Relaxed structures: Fm-3m TaC(100) on Pm-3n W(100)

5 cells of TaC(100) on 2 of W(100), with [031] along [011]; the film is strained by +1.1% and +1.1% in the plane and −0.1% along its normal. The learned potential PET-MAD placed the film on the substrate, for up to three pairs of terminations. DFT then relaxed up to 6 Å on each side of the interface, with the rest of the substrate held and the rest of the film rigid, and the same atoms of each slab alone.

The strained slab of Fm-3m TaC(100) alone (30 C and 30 Ta atoms), relaxed in r2SCAN+rVV10:
60
Lattice="5.037 5.037 0 -5.037 5.037 0 0 0 25.6" pbc="T T F"
C -0.433 3.574 7.213
C -3.455 4.581 7.213
C 3.597 5.588 7.213
C 0.575 6.596 7.213
C -2.447 7.603 7.213
Ta 0.575 1.559 7.391
Ta -2.447 2.566 7.391
Ta 1.582 4.581 7.391
Ta -1.44 5.588 7.391
Ta -0.433 8.611 7.391
C 0.575 1.558 9.448
C -2.447 2.566 9.448
C 1.582 4.581 9.448
C -1.44 5.588 9.448
C -0.433 8.61 9.448
Ta -0.433 3.574 9.515
Ta -3.455 4.581 9.515
Ta 3.597 5.588 9.515
Ta 0.575 6.596 9.515
Ta -2.447 7.603 9.515
Ta 0.576 1.562 11.665
Ta -2.446 2.569 11.665
C -0.432 3.577 11.713
C -3.454 4.584 11.713
Ta 1.583 4.584 11.665
Ta -1.439 5.591 11.665
C 3.598 5.592 11.713
C 0.576 6.599 11.713
C -2.446 7.606 11.713
Ta -0.432 8.614 11.665
C 0.575 1.559 13.907
C -2.447 2.566 13.907
Ta -0.432 3.574 13.907
Ta -3.454 4.581 13.907
C 1.582 4.581 13.907
C -1.44 5.588 13.907
Ta 3.597 5.588 13.907
Ta 0.575 6.596 13.907
Ta -2.447 7.603 13.907
C -0.432 8.611 13.907
Ta 0.576 1.558 16.074
Ta -2.447 2.565 16.074
C -0.431 3.572 16.148
C -3.454 4.579 16.148
Ta 1.583 4.58 16.074
Ta -1.439 5.588 16.074
C 3.598 5.587 16.148
C 0.576 6.594 16.148
C -2.446 7.601 16.148
Ta -0.432 8.61 16.074
Ta -0.429 3.576 18.201
Ta -3.451 4.583 18.201
Ta 3.601 5.591 18.201
Ta 0.578 6.598 18.201
Ta -2.444 7.605 18.201
C 0.578 1.559 18.415
C -2.444 2.566 18.415
C 1.586 4.581 18.415
C -1.436 5.588 18.415
C -0.429 8.611 18.415

The interface (30 C, 30 Ta and 40 W atoms), relaxed in r2SCAN+rVV10:
100
Lattice="5.037 5.037 0 -5.037 5.037 0 0 0 38.4" pbc="T T F"
W -2.518 2.518 7.173
W -2.518 7.556 7.173
W -3.766 5.031 7.297
W -1.25 5.04 7.294
W 1.271 5.031 7.297
W 3.787 5.04 7.294
W 0 2.517 8.157
W 0 7.554 8.157
W -2.516 3.767 9.625
W 2.521 3.767 9.625
W -5.035 5.037 9.631
W 0.002 5.037 9.631
W -2.519 6.304 9.626
W 2.518 6.304 9.626
W 0.001 2.518 10.798
W 0.001 7.555 10.798
W -2.519 2.519 12.101
W 2.519 2.519 12.101
W -3.778 5.037 12.101
W -1.259 5.037 12.101
W 1.259 5.037 12.101
W 3.778 5.037 12.101
W 0.021 2.543 13.34
W -0.02 7.53 13.341
W 5.036 5.037 14.527
W -2.506 3.763 14.611
W 2.512 3.786 14.584
W -2.512 6.287 14.585
W 2.505 6.311 14.608
W 0 5.037 14.708
W -0.091 2.593 15.872
W 0.089 7.478 15.875
W -3.599 4.871 16.81
W 3.587 5.204 16.808
W 2.515 2.519 17.053
W 2.515 7.555 17.912
W 1.25 4.665 17.964
W -1.258 5.406 17.96
W 0.341 1.615 18.252
W -0.353 8.46 18.252
C 1.488 4.543 20.041
C -1.498 5.53 20.039
C 2.513 7.555 20.016
Ta 2.514 2.517 20.098
Ta -3.492 4.527 20.129
Ta 3.481 5.546 20.13
C 0.511 1.511 20.23
Ta -0.524 3.526 20.16
Ta 0.512 6.548 20.16
C -0.522 8.562 20.231
Ta 0.507 1.5 22.329
C 2.514 2.518 22.304
C -0.509 3.527 22.322
C -3.527 4.534 22.315
Ta 1.502 4.522 22.288
C 3.518 5.539 22.316
Ta -1.512 5.551 22.288
C 0.499 6.546 22.321
Ta 2.513 7.554 22.274
Ta -0.518 8.575 22.329
C 0.5 1.51 24.546
Ta 2.513 2.518 24.536
Ta -0.512 3.53 24.534
Ta -3.525 4.527 24.539
C 1.505 4.536 24.517
C -1.516 5.538 24.517
Ta 3.515 5.547 24.54
Ta 0.501 6.542 24.534
C 2.513 7.555 24.512
C -0.51 8.564 24.546
Ta 0.498 1.51 26.742
C 2.513 2.518 26.742
C -0.509 3.525 26.742
C -3.531 4.533 26.742
Ta 1.505 4.533 26.742
Ta -1.517 5.54 26.742
C 3.52 5.54 26.742
C 0.498 6.547 26.742
Ta 2.513 7.555 26.742
Ta -0.509 8.562 26.742
Ta 2.513 2.517 28.909
Ta -0.509 3.524 28.909
Ta -3.531 4.532 28.909
Ta 3.521 5.539 28.909
Ta 0.499 6.547 28.909
C 0.499 1.509 28.983
C 1.506 4.531 28.983
C -1.516 5.538 28.983
C 2.514 7.553 28.983
C -0.508 8.56 28.983
Ta 0.501 1.512 31.036
Ta -2.521 2.52 31.036
Ta 1.509 4.535 31.036
Ta -1.513 5.542 31.036
Ta -0.506 8.564 31.036
C 2.516 2.518 31.25
C -0.506 3.525 31.25
C -3.528 4.533 31.25
C 3.524 5.54 31.25
C 0.501 6.547 31.25
